Relaxed structures: CaW2B6

One point defect at a time was put into CaW2B6: B vacancy (3-fold site); Ca-on-W antisite; N interstitial. The perfect cell has 27 atoms. Its lattice was held, and the atoms relaxed.

CaW2B6 (Immm), relaxed in r2SCAN:
{"group": "Immm", "cell": {"a": 3.091, "b": 7.108, "c": 8.512}, "sites": [["B", "4h", 0, 0.1736, 0.5], ["B", "8l", 0, 0.2399, 0.3059], ["Ca", "2a", 0, 0, 0], ["W", "4j", 0, 0.5, 0.1531]]}

CaW2B6 (Immm), relaxed in PBEsol:
{"group": "Immm", "cell": {"a": 3.074, "b": 7.084, "c": 8.491}, "sites": [["B", "4h", 0, 0.1702, 0.5], ["B", "8l", 0, 0.2397, 0.3056], ["Ca", "2a", 0, 0, 0], ["W", "4j", 0, 0.5, 0.1546]]}

A neutral B vacancy (3-fold site) in CaW2B6 (Immm), 27-atom cell, relaxed in r2SCAN:
26
Lattice="0 -7.1076 0 4.6371 -3.5538 4.2562 -4.6371 3.5538 4.2562" pbc="T T T"
W 0 -3.569 1.316
B -1.596 -5.259 1.613
B 1.596 -5.259 1.613
B -1.529 -1.843 1.653
B 1.529 -1.843 1.653
B 0 -1.685 2.611
W 1.521 -7.076 2.892
W -1.521 0.032 2.892
B 3.054 -8.222 4.235
B -3.054 -1.115 4.235
B 0 -6.194 4.306
B 3.099 -5.96 4.26
Ca -1.551 -3.572 4.274
Ca 1.551 -3.572 4.274
B 0 -1.084 4.284
B -3.099 1.147 4.26
W 1.572 -7.111 5.624
W -1.572 -0.004 5.624
B 0 -5.408 5.906
B 0 -1.69 5.955
B -1.564 -5.245 6.852
B 1.564 -5.245 6.852
B -1.552 -1.856 6.86
B 1.552 -1.856 6.86
W 0 -3.563 7.165
Ca 0 -7.051 8.506

A neutral B vacancy (3-fold site) in CaW2B6 (Immm), 27-atom cell, relaxed in PBEsol:
26
Lattice="0 -7.0842 0 4.6111 -3.5421 4.2457 -4.6111 3.5421 4.2457" pbc="T T T"
W 0 -3.563 1.327
B -1.583 -5.245 1.609
B 1.583 -5.245 1.609
B -1.521 -1.842 1.652
B 1.521 -1.842 1.652
B 0 -1.683 2.605
W 1.514 -7.055 2.878
W -1.514 0.03 2.878
B 3.039 -8.18 4.226
B -3.039 -1.096 4.226
B 0 -6.162 4.287
B 3.082 -5.96 4.25
Ca -1.544 -3.559 4.268
Ca 1.544 -3.559 4.268
B 0 -1.07 4.27
B -3.082 1.124 4.25
W 1.56 -7.086 5.615
W -1.56 -0.002 5.615
B 0 -5.39 5.891
B 0 -1.683 5.94
B -1.555 -5.223 6.831
B 1.555 -5.223 6.831
B -1.544 -1.852 6.842
B 1.544 -1.852 6.842
W 0 -3.551 7.142
Ca 0 -7.026 8.483

A neutral Ca-on-W antisite in CaW2B6 (Immm), 27-atom cell, relaxed in r2SCAN:
{"group": "Imm2", "cell": {"a": 7.108, "b": 9.274, "c": 8.512}, "sites": [["B", "4c", 0.1636, 0.5, 0.5009], ["B", "4c", 0.2173, 0.5, 0.6958], ["B", "4c", 0.2423, 0.5, 0.3049], ["B", "8e", 0.1539, 0.1682, 0.5011], ["B", "8e", 0.2365, 0.1672, 0.6972], ["B", "8e", 0.2478, 0.1712, 0.3081], ["Ca", "2a", 0, 0, 0.3238], ["Ca", "2b", 0, 0.5, 0.9988], ["Ca", "4d", 0, 0.1681, 0.9955], ["W", "2a", 0, 0, 0.6589], ["W", "4d", 0, 0.329, 0.6574], ["W", "4d", 0, 0.3399, 0.3419]]}

A neutral Ca-on-W antisite in CaW2B6 (Immm), 27-atom cell, relaxed in PBEsol:
{"group": "Imm2", "cell": {"a": 7.084, "b": 9.222, "c": 8.491}, "sites": [["B", "4c", 0.161, 0, 0.5012], ["B", "4c", 0.2178, 0, 0.6971], ["B", "4c", 0.2422, 0, 0.305], ["B", "8e", 0.1502, 0.3319, 0.5009], ["B", "8e", 0.2362, 0.333, 0.6971], ["B", "8e", 0.2466, 0.3292, 0.3076], ["Ca", "2a", 0, 0, 0.9986], ["Ca", "2b", 0, 0.5, 0.3233], ["Ca", "4d", 0, 0.3319, 0.995], ["W", "2b", 0, 0.5, 0.6596], ["W", "4d", 0, 0.1606, 0.341], ["W", "4d", 0, 0.1706, 0.6587]]}

A neutral N interstitial in CaW2B6 (Immm), 27-atom cell, relaxed in r2SCAN:
28
Lattice="0 -7.1076 0 4.6371 -3.5538 4.2562 -4.6371 3.5538 4.2562" pbc="T T T"
Ca -0.097 -6.87 0.113
W -0.014 -3.53 1.339
B -1.548 -5.309 1.557
B 1.529 -5.264 1.652
B -1.553 -1.856 1.66
B 1.529 -1.931 1.808
B -0.038 -5.388 2.618
B -0.015 -1.652 2.595
W 1.529 -7.082 2.939
W -1.564 -0.018 2.933
N -3.108 -4.474 3.497
Ca 1.529 -3.632 4.229
B -3.108 1.363 4.24
B 3.074 -8.235 4.25
B -0.019 -5.936 4.273
B 3.078 -5.936 4.273
B -3.108 -1.169 4.263
B -0.015 -1.128 4.25
Ca -1.482 -3.316 4.369
W -1.564 0.024 5.595
W 1.529 -7.138 5.673
B -0.03 -1.755 5.813
B -0.026 -5.41 5.916
B 1.529 -1.953 6.671
B 1.529 -5.182 6.829
B -1.563 -5.206 6.851
B -1.541 -1.834 6.874
W -0.014 -3.572 7.189

A neutral N interstitial in CaW2B6 (Immm), 27-atom cell, relaxed in PBEsol:
28
Lattice="0 -7.0842 0 4.6111 -3.5421 4.2457 -4.6111 3.5421 4.2457" pbc="T T T"
Ca -0.092 -6.827 0.111
W -0.011 -3.521 1.344
B -1.535 -5.291 1.556
B 1.521 -5.239 1.656
B -1.544 -1.852 1.659
B 1.521 -1.916 1.795
B -0.038 -5.375 2.609
B -0.016 -1.651 2.591
W 1.521 -7.059 2.921
W -1.557 -0.018 2.917
N -3.09 -4.451 3.474
B 3.052 -8.185 4.241
Ca 1.521 -3.635 4.214
B -0.011 -1.101 4.241
B -3.09 1.361 4.224
B -0.015 -5.946 4.265
B 3.056 -5.946 4.265
B -3.09 -1.15 4.255
Ca -1.477 -3.285 4.357
W -1.559 0.022 5.59
W 1.521 -7.118 5.678
B -0.034 -1.749 5.802
B -0.026 -5.394 5.905
B 1.521 -1.961 6.646
B -1.554 -5.193 6.837
B 1.521 -5.172 6.816
B -1.532 -1.833 6.855
W -0.013 -3.561 7.163
